Relaxed structures: amorphous In68W17Zn15 oxide

A learned potential made each cell by melting and quenching, and DFT then relaxed it at 0 K.

A cell of the glass, with its volume free (In26O63W6Zn6), relaxed in r2SCAN+rVV10:
101
Lattice="11.101 0 0 0 11.101 0 0 0 11.101" pbc="T T T"
O 0.103 8.032 0.109
O 6.595 9.554 0.176
O 4.755 0.904 0.454
In 2.747 1.137 0.508
O 10.173 5.483 0.52
In 0.386 10.022 0.472
O 8.283 7.559 0.888
In 10.942 3.577 0.962
O 7.814 4.187 1.193
O 5.307 6.65 1.277
O 2.67 5.902 1.4
W 3.697 7.51 1.369
O 1.624 2.557 1.526
O 7.234 1.125 1.596
In 6.222 2.923 1.63
In 0.625 6.682 1.689
In 5.836 10.694 1.709
O 9.94 10.406 1.812
O 1.707 11.008 1.927
In 8.623 5.857 2.008
O 4.384 9.105 2.092
Zn 9.094 8.799 2.273
Zn 8.891 0.838 2.411
O 2.105 8.114 2.406
O 10.127 2.358 2.636
O 4.404 3.444 2.598
In 2.49 4.203 2.699
O 0.468 4.734 2.747
O 10.134 7.198 2.911
O 4.292 0.619 3.129
In 0.856 1.322 3.271
In 2.821 9.922 3.342
O 6.492 10.279 3.696
O 6.291 2.502 3.918
O 8.285 5.187 3.909
O 4.099 6.566 3.917
W 4.533 2.097 4.125
O 2.597 2.494 4.126
O 8.182 8.395 4.057
In 9.847 3.663 4.293
O 8.869 0.195 4.399
O 1.117 10.662 4.624
In 9.593 7.04 4.93
W 7.638 9.962 5.022
O 0.026 2.146 5.125
O 3.708 9.512 5.135
O 2.343 4.866 5.238
O 4.752 4.04 5.377
In 6.871 4.731 5.38
O 10.573 5.217 5.523
W 3.89 5.916 5.514
In 10.514 0.167 5.815
O 4.497 1.339 5.789
Zn 1.568 3.078 5.819
O 8.386 3.438 5.961
O 0.314 7.763 6.017
O 9.235 9.504 6.142
O 6.518 8.922 6.243
In 1.958 9.108 6.165
O 6.941 0.22 6.279
O 5.557 6.143 6.373
Zn 1.061 5.99 6.49
O 8.255 6.261 6.516
O 2.925 7.071 6.55
In 4.957 10.45 6.598
Zn 4.289 3.002 7.07
In 7.65 1.928 7.195
O 2.427 2.172 7.305
In 9.659 4.85 7.426
O 0.531 10.222 7.409
O 9.614 1.139 7.483
O 0.756 4.257 7.595
In 6.924 7.346 7.651
In 10.267 8.613 7.7
O 3.183 9.927 7.749
O 5.947 2.813 7.959
O 3.35 4.514 8.328
In 1.912 0.395 8.444
O 10.466 6.622 8.418
O 8.918 3.408 8.713
O 5.332 10.922 8.76
W 1.96 3.56 8.889
O 8.519 8.628 8.902
O 0.476 1.968 9.078
O 5.696 8.193 9.063
O 7.84 1.059 9.347
W 9.803 1.409 9.391
Zn 4.071 9.297 9.368
In 7.196 10.163 9.414
O 7.607 6.112 9.617
In 5.283 1.736 9.671
O 3.061 2.125 9.701
O 10.213 10.867 9.95
In 7.663 4.096 10.203
In 9.584 7.047 10.27
O 1.29 4.214 10.391
O 1.998 10.685 10.356
O 5.819 3.401 10.726
O 3.457 8.095 10.821
O 9.676 2.345 10.949
In 6.49 7.489 10.886

A cell of the glass, with its volume free (In26O65W7Zn5), relaxed in r2SCAN+rVV10:
103
Lattice="11.1616 0 0 0 11.1616 0 0 0 11.1616" pbc="T T T"
O 10.941 10.317 0.336
O 0.756 3.274 0.354
In 4.228 4.052 0.383
O 6.299 3.922 0.458
O 6.471 8.773 0.632
O 9.041 7.192 0.897
O 8.572 2.827 1.047
O 2.523 9.085 0.961
O 4.491 10.779 1.059
O 8.76 10.971 1.326
In 6.61 10.84 1.391
O 1.524 5.773 1.49
O 2.184 0.903 1.557
O 4.471 6.253 1.603
O 6.203 1.732 2.033
W 2.888 10.488 2.031
W 7.166 3.227 2.113
W 10.383 10.638 2.111
O 3.148 3.89 2.194
In 1.238 2.733 2.336
O 8.436 5.002 2.413
W 2.947 6.029 2.492
W 8.98 6.666 2.567
O 10.689 1.14 2.789
O 1.02 10.054 2.762
O 10.769 6.779 2.991
O 5.922 4.304 3.133
O 7.464 7.468 3.204
O 9.782 9.331 3.175
Zn 5.854 6.187 3.305
O 2.554 7.613 3.308
O 6.838 10.546 3.421
O 11.015 3.839 3.514
O 3.604 10.254 3.654
O 7.983 2.64 3.768
In 0.626 8.343 3.949
In 3.901 3.277 4.167
O 3.336 5.319 4.197
O 2.048 2.216 4.25
In 9.939 2.388 4.464
Zn 0.079 5.379 4.497
O 5.18 7.489 4.52
In 6.659 8.907 4.652
In 7.062 0.973 4.781
O 5.092 1.754 4.89
O 9.232 6.188 4.888
Zn 4.154 11.118 5.236
O 9.115 0.687 5.375
O 1.184 6.625 5.37
In 3.401 7.042 5.473
O 0.206 9.064 5.774
O 8.322 8.618 6
O 5.88 10.38 5.96
In 1.551 2.173 6.33
O 3.397 3.482 6.35
O 10.497 3.067 6.455
W 8.614 6.769 6.491
In 9.989 10.31 6.505
O 3.191 0.707 6.717
O 2.834 8.629 6.807
O 7.053 1.71 6.857
O 6.872 6.506 6.879
O 0.386 0.544 6.989
In 4.92 2.191 7.057
O 8.896 5.063 7.333
O 4.093 6.241 7.283
In 0.832 7.607 7.255
In 9.064 1.985 7.66
O 9.857 7.367 7.73
In 1.976 10.479 7.677
In 6.714 10.812 7.816
Zn 10.864 4.523 7.861
In 3.097 4.617 8.134
O 8.769 10.991 8.097
O 1.202 5.773 8.165
O 1.458 3.123 8.304
In 7.006 4.936 8.443
In 4.204 7.929 8.396
O 5.288 3.772 8.523
O 0.462 9.27 8.513
O 5.205 0.803 8.647
O 6.108 9.032 8.751
O 7.953 3.159 9.17
O 3.302 9.407 9.433
O 1.917 0.23 9.749
O 10.053 1.622 9.692
O 10.292 4.904 9.832
O 7.72 6.42 9.786
In 0.946 1.969 9.943
In 9.743 7.049 9.919
In 6.253 2.27 10.05
O 5.294 6.981 10.005
O 8.518 8.861 9.959
In 3.962 0.148 10.21
O 3.056 5.015 10.191
W 6.758 8.039 10.204
In 9.106 10.925 10.255
In 1.316 9.21 10.424
O 7.053 0.357 10.539
Zn 9.409 3.371 10.602
In 1.062 5.299 10.601
O 0.48 7.322 10.592
O 4.272 2.135 10.778

A cell of the glass, with its volume free (In26O63W6Zn6), relaxed in r2SCAN+rVV10:
101
Lattice="10.8937 0 0 0 10.8937 0 0 0 10.8937" pbc="T T T"
O 3.008 1.4 0.041
O 2.663 6.951 0.138
O 5.54 8.565 0.08
In 7.008 0.927 0.232
In 6.847 6.977 0.231
In 9.385 9.402 0.168
O 3.913 4.042 0.879
O 6.958 4.958 0.943
O 1.317 4.974 1.048
O 6.2 2.633 1.128
O 8.462 7.828 1.225
W 10.626 3.845 1.253
O 0.447 7.413 1.304
O 0.109 10.368 1.33
O 9.149 2.627 1.523
O 2.852 9.974 1.515
O 8.359 10.779 1.51
Zn 3.991 0.871 1.638
O 5.647 10.813 1.6
In 3.117 5.88 1.914
In 4.493 8.779 1.896
O 9.612 5.126 1.997
O 5.113 6.734 2.02
Zn 9.901 0.884 2.275
In 7.609 3.747 2.549
O 0.56 3.164 2.723
In 1.269 9.016 2.655
In 9.319 7.051 3
In 7.048 10.111 2.991
O 2.8 7.642 3.135
O 3.927 1.833 3.297
O 5.496 4.204 3.495
O 2.786 4.625 3.722
In 6.168 6.455 3.737
O 7.518 8.139 3.703
O 7.461 2.105 3.899
O 7.901 5.38 3.901
O 10.534 8.629 3.893
O 5.088 9.353 3.929
W 4.058 3.386 4.133
O 2.154 10.512 4.107
O 10.002 0.923 4.245
In 0.567 4.051 4.621
O 10.466 5.935 4.561
Zn 3.619 8.127 4.9
O 7.85 10.581 4.905
O 2.009 2.463 5.102
W 8.527 1.753 5.324
O 9.513 3.266 5.35
O 5.207 7.05 5.446
In 9.94 9.974 5.37
W 2.259 0.696 5.506
In 6.503 8.93 5.556
Zn 8.709 5.57 5.757
O 4.462 3.127 5.877
In 0.608 6.959 6.057
O 2.202 8.273 6.178
O 1.487 4.934 6.323
O 3.711 0.501 6.508
O 7.802 7.499 6.464
O 0.953 0.135 6.565
O 7.179 1.958 6.655
O 9.305 0.631 6.815
O 10.488 8.689 6.924
O 7.345 4.792 6.979
Zn 2.931 3.899 7.136
O 6.167 9.909 7.294
O 9.967 5.995 7.431
In 6.106 6.468 7.359
In 5.916 3.407 7.566
O 4.447 5.026 7.652
In 1.455 9.282 7.932
Zn 0.477 4.64 7.998
In 7.604 0.242 8.102
O 4.671 7.712 8.143
O 10.005 3.338 8.162
In 8.997 7.852 8.201
O 2.2 2.455 8.299
In 3.769 1.139 8.775
In 10.431 1.552 8.945
In 8.636 4.73 8.85
O 1.54 7.384 8.878
In 3.483 6.385 9.104
In 5.241 9.378 9.13
O 3.076 10.065 9.126
O 7.599 6.536 9.179
O 8.125 9.409 9.343
O 0.306 10.569 9.324
O 5.729 0.553 9.412
O 4.592 3.057 9.439
O 1.812 5.044 9.391
O 6.945 3.602 9.472
O 8.515 1.215 9.715
O 10.337 7.832 9.939
O 5.227 5.701 10.238
In 2.363 3.319 10.404
O 10.302 5.215 10.416
W 0.742 6.618 10.559
O 0.344 2.599 10.791
W 5.587 3.991 10.819
In 1.718 10.66 10.831

A cell of the glass, with its volume free (In24O60W6Zn6), relaxed in r2SCAN+rVV10:
96
Lattice="10.6929 0 0 0 10.6929 0 0 0 10.6929" pbc="T T T"
In 5.766 5.88 0.134
O 1.075 10.319 0.121
In 0.445 4.33 0.188
O 8.842 7.168 0.641
O 6.848 2.908 0.81
O 0.752 6.228 0.835
O 6.026 8.036 0.806
In 8.186 1.321 0.937
O 5.217 0.779 1.043
O 3.941 5.755 1.358
O 2.148 8.327 1.449
In 4.19 8.95 1.465
O 9.665 4.091 1.551
O 4.439 3.107 1.735
In 7.83 8.778 1.729
O 1.909 3.871 1.81
O 6.954 5.51 1.81
O 10.105 9.422 2.022
W 1.1 10.258 1.962
O 2.993 10.642 2.144
O 0.647 1.215 2.433
In 8.988 5.859 2.395
W 3.417 4.5 2.522
Zn 1.381 6.868 2.525
O 7.413 10.637 2.528
In 6.91 3.704 2.84
O 8.582 2.142 2.919
Zn 10.47 2.913 2.872
In 4.252 1.341 3.037
O 4.554 8.116 3.371
O 7.82 7.59 3.472
O 10.454 6.914 3.626
O 2.584 5.749 3.72
O 6.113 1.943 3.762
O 5.191 4.785 3.764
O 1.338 9.455 3.795
Zn 10.171 8.91 4.046
O 3.316 2.96 4.13
W 7.686 0.805 4.196
O 8.289 4.84 4.279
In 5.888 6.783 4.267
O 0.481 3.842 4.419
O 9.303 10.652 4.544
In 3.031 8.671 4.647
O 3.952 0.076 4.738
In 9.034 6.686 5.248
O 6.651 10.336 5.229
Zn 1.816 2.573 5.305
O 8.074 2.096 5.47
In 1.464 5.452 5.52
In 4.717 3.854 5.667
In 9.499 3.656 5.757
O 1.937 7.422 6.047
O 4.707 6.055 6.142
O 7.174 7.227 6.058
O 9.792 8.634 6.125
O 0.306 1.987 6.279
O 4.341 8.792 6.276
Zn 10.198 0.229 6.351
O 5.363 1.738 6.435
O 10.277 5.565 6.435
W 4.706 0.018 6.453
O 2.761 3.945 6.647
In 7.735 9.197 6.759
O 6.356 4.018 6.96
Zn 0.635 8.339 7.327
O 3.248 0.423 7.362
In 7.254 2.149 7.529
O 8.601 0.235 7.62
In 6.382 5.951 7.572
In 3.572 7.264 7.583
O 5.957 10.043 7.735
O 8.964 3.278 7.78
O 0.566 0.123 8.205
In 10.562 2.179 8.425
O 2.183 8.617 8.514
O 7.913 8.048 8.578
In 3.102 3.944 8.788
O 5.262 7.096 8.947
O 2.588 5.956 8.964
O 10.358 8.141 9.222
O 6.334 1.575 9.328
O 10.126 5.51 9.261
In 2.533 10.643 9.283
O 1.289 3.221 9.442
O 7.482 5.662 9.436
In 9.672 10.187 9.489
W 8.963 6.787 9.583
In 6.07 9.079 9.609
O 3.603 1.877 9.743
O 4.925 4.079 9.931
In 1.67 7.464 10.186
O 4.1 9.536 10.161
O 9.669 1.481 10.253
W 5.251 2.209 10.617
O 7.877 9.999 10.626

A cell of the glass, with its volume free (In26O65W7Zn5), relaxed in r2SCAN+rVV10:
103
Lattice="11.04 0 0 0 11.04 0 0 0 11.04" pbc="T T T"
O 9.835 2.741 0.075
O 4.506 5.54 0.095
O 7.649 6.927 0.099
O 2.556 9.734 0.088
O 4.326 1.957 0.21
O 7.056 3.876 0.168
O 0.371 5.652 0.377
In 2.421 5.187 0.63
O 0.084 8.822 0.595
In 9.267 5.752 0.892
In 7.141 8.815 0.857
O 7.693 1.276 1.054
In 0.584 2.604 1.221
O 2.662 7.159 1.178
In 6.205 5.455 1.392
O 5.451 10.102 1.386
O 1.999 1.166 1.483
O 10.293 0.556 1.576
In 1.154 10.341 1.727
Zn 8.399 2.985 1.84
In 0.687 7.331 1.926
In 4.132 8.429 1.914
In 3.591 2.367 2.211
O 2.154 3.889 2.202
O 6.012 7.413 2.189
O 8.202 9.682 2.444
O 7.93 4.868 2.47
O 10.061 6.356 2.698
In 6.891 0.249 2.778
O 10.46 3.215 2.856
O 4.97 4.398 2.935
O 2.868 9.777 2.96
O 5.203 1.52 3.172
O 0.391 8.95 3.349
O 7.852 2.044 3.597
O 1.764 6.298 3.622
In 0.399 4.706 3.978
Zn 9.738 1.822 4.116
In 3.711 5.601 4.112
O 4.138 7.667 4.054
Zn 6.103 8.24 4.146
In 9.43 9.225 4.054
O 2.823 1.66 4.174
In 6.222 3.168 4.215
In 8.558 5.977 4.237
O 5.922 10.15 4.321
In 4.056 10.927 4.284
O 7.916 7.847 4.635
In 2.072 8.303 4.577
O 9.945 0.09 4.831
O 2.076 3.991 5.164
O 10.416 5.991 5.303
O 9.974 3.358 5.447
O 7.487 4.558 5.399
O 2.721 9.939 5.73
W 2.573 2.342 5.892
O 4.925 3.012 5.862
O 10.465 8.705 6.02
O 4.253 5.678 6.118
O 1.177 1.319 6.334
O 1.568 7.239 6.338
O 3.867 0.881 6.503
O 7.746 2.103 6.585
W 8.665 3.577 6.693
In 10.771 10.737 6.676
W 10.71 7.094 6.945
Zn 5.72 1.559 7.091
In 2.508 5.541 7.211
O 8.989 6.534 7.237
O 6.529 10.875 7.271
In 5.448 4.519 7.409
O 2.635 3.185 7.53
W 3.033 10.469 7.547
O 0.551 5.44 7.772
O 9.176 10.615 7.92
O 7.463 4.51 8.014
O 1.307 9.993 8.006
O 9.789 3.328 8.134
O 4.098 9.239 8.1
O 5.74 6.566 8.547
O 10.831 7.844 8.603
O 5.432 2.681 8.689
W 7.538 10.469 8.675
O 3.782 4.979 8.83
O 7.388 8.7 8.762
O 3.226 0.642 8.971
In 7.87 6.635 8.983
O 2.684 7.255 9.265
In 3.435 2.78 9.423
O 8.205 1.388 9.534
In 0.056 4.459 9.503
Zn 8.355 3.515 9.672
W 4.374 6.784 9.728
O 9.24 5.29 9.918
In 1.149 8.804 9.873
O 6.068 11.009 9.86
O 10.871 0.356 10
O 1.716 3.52 10.428
In 6.339 1.988 10.6
O 5.02 8.16 10.661
O 8.495 10.114 10.671
In 4.219 10.801 10.782
W 9.446 0.644 10.97

A cell of the glass, with its volume free (In26O63W6Zn6), relaxed in r2SCAN+rVV10:
101
Lattice="11.0764 0 0 0 11.0764 0 0 0 11.0764" pbc="T T T"
O 1.951 9.334 0.013
In 8.639 5.265 0.057
O 7.011 9.926 0.106
In 4.728 2.252 0.185
Zn 3.03 4.888 0.216
O 2.549 6.718 0.211
O 10.624 6.03 0.497
In 6.367 7.666 0.65
O 1.371 4.071 0.816
O 0.464 0.923 0.998
O 4.511 8.564 0.952
O 10.233 8.783 0.968
O 8.631 1.653 1.307
Zn 4.479 10.484 1.3
O 4.638 4.203 1.356
O 6.954 5.627 1.423
O 9.666 4.094 1.669
In 7.437 0.03 1.783
O 5.628 1.118 1.764
O 3.119 1.968 1.79
Zn 10.836 10.4 1.759
W 0.297 4.962 1.908
Zn 3.206 7.467 2.157
O 1.373 6.328 2.544
O 7.164 8.216 2.541
W 5.751 4.861 2.641
In 9.178 8.174 2.723
In 1.311 1.738 2.828
O 9.125 10.417 2.781
O 6.929 3.492 2.939
O 4.811 6.527 2.919
O 3.847 10.295 3.039
In 8.935 2.693 3.092
O 0.683 3.758 3.329
O 9.984 6.224 3.337
O 0.979 10.53 3.344
In 4.427 1.916 3.483
O 6.383 10.511 3.598
O 2.396 8.329 3.857
O 10.556 1.593 4.105
O 4.627 4.001 4.071
Zn 6.12 7.698 4.065
W 2.569 10.181 4.294
O 2.628 1.105 4.405
Zn 8.555 5.466 4.393
O 6.7 5.797 4.392
In 0.61 7.17 4.392
O 10.207 8.644 4.487
In 10.049 10.706 4.707
O 9.164 3.767 4.868
O 5.57 1.415 5.216
W 6.201 10.687 5.323
In 0.054 3.519 5.388
O 4.249 10.249 5.547
O 1.247 5.311 5.618
O 8.044 11.04 5.557
O 6.323 8.781 5.738
In 5.233 5.058 5.798
O 1.797 9.904 6.001
O 3.616 6.465 6.248
O 0.571 7.413 6.497
O 1.085 2.566 6.845
O 10.328 10.637 6.858
O 7.07 3.461 7.113
W 2.03 6.307 7.061
O 6.199 6.12 7.308
O 6.282 0.164 7.371
O 4.393 3.938 7.368
O 9.465 4.933 7.417
In 3.291 10.504 7.413
In 5.489 2.114 7.455
In 8.423 0.034 7.702
O 9.244 2.064 7.749
In 0.447 9.068 7.684
In 6.155 8.058 7.812
In 0.152 1.129 7.98
O 3.633 1.352 7.97
W 8.508 3.743 8.218
O 2.275 7.749 8.299
In 2.53 3.084 8.354
O 1.864 5.084 8.351
O 4.618 9.371 8.629
O 7.595 9.356 8.582
O 1.526 10.642 8.585
In 5.367 5.072 8.981
O 10.569 8.228 9.276
O 7.321 4.594 9.521
O 9.587 0.131 9.63
O 6.125 1.811 9.621
In 5.898 10.816 9.58
O 1.045 2.039 9.675
O 5.285 6.986 9.82
O 9.49 3.596 9.917
O 3.883 3.772 9.971
In 3.534 8.196 10.112
In 8.939 9.12 10.235
In 1.914 0.283 10.58
O 4.016 0.266 10.686
O 8.129 7.259 10.742
In 10.051 1.855 10.864
In 0.632 7.691 10.924
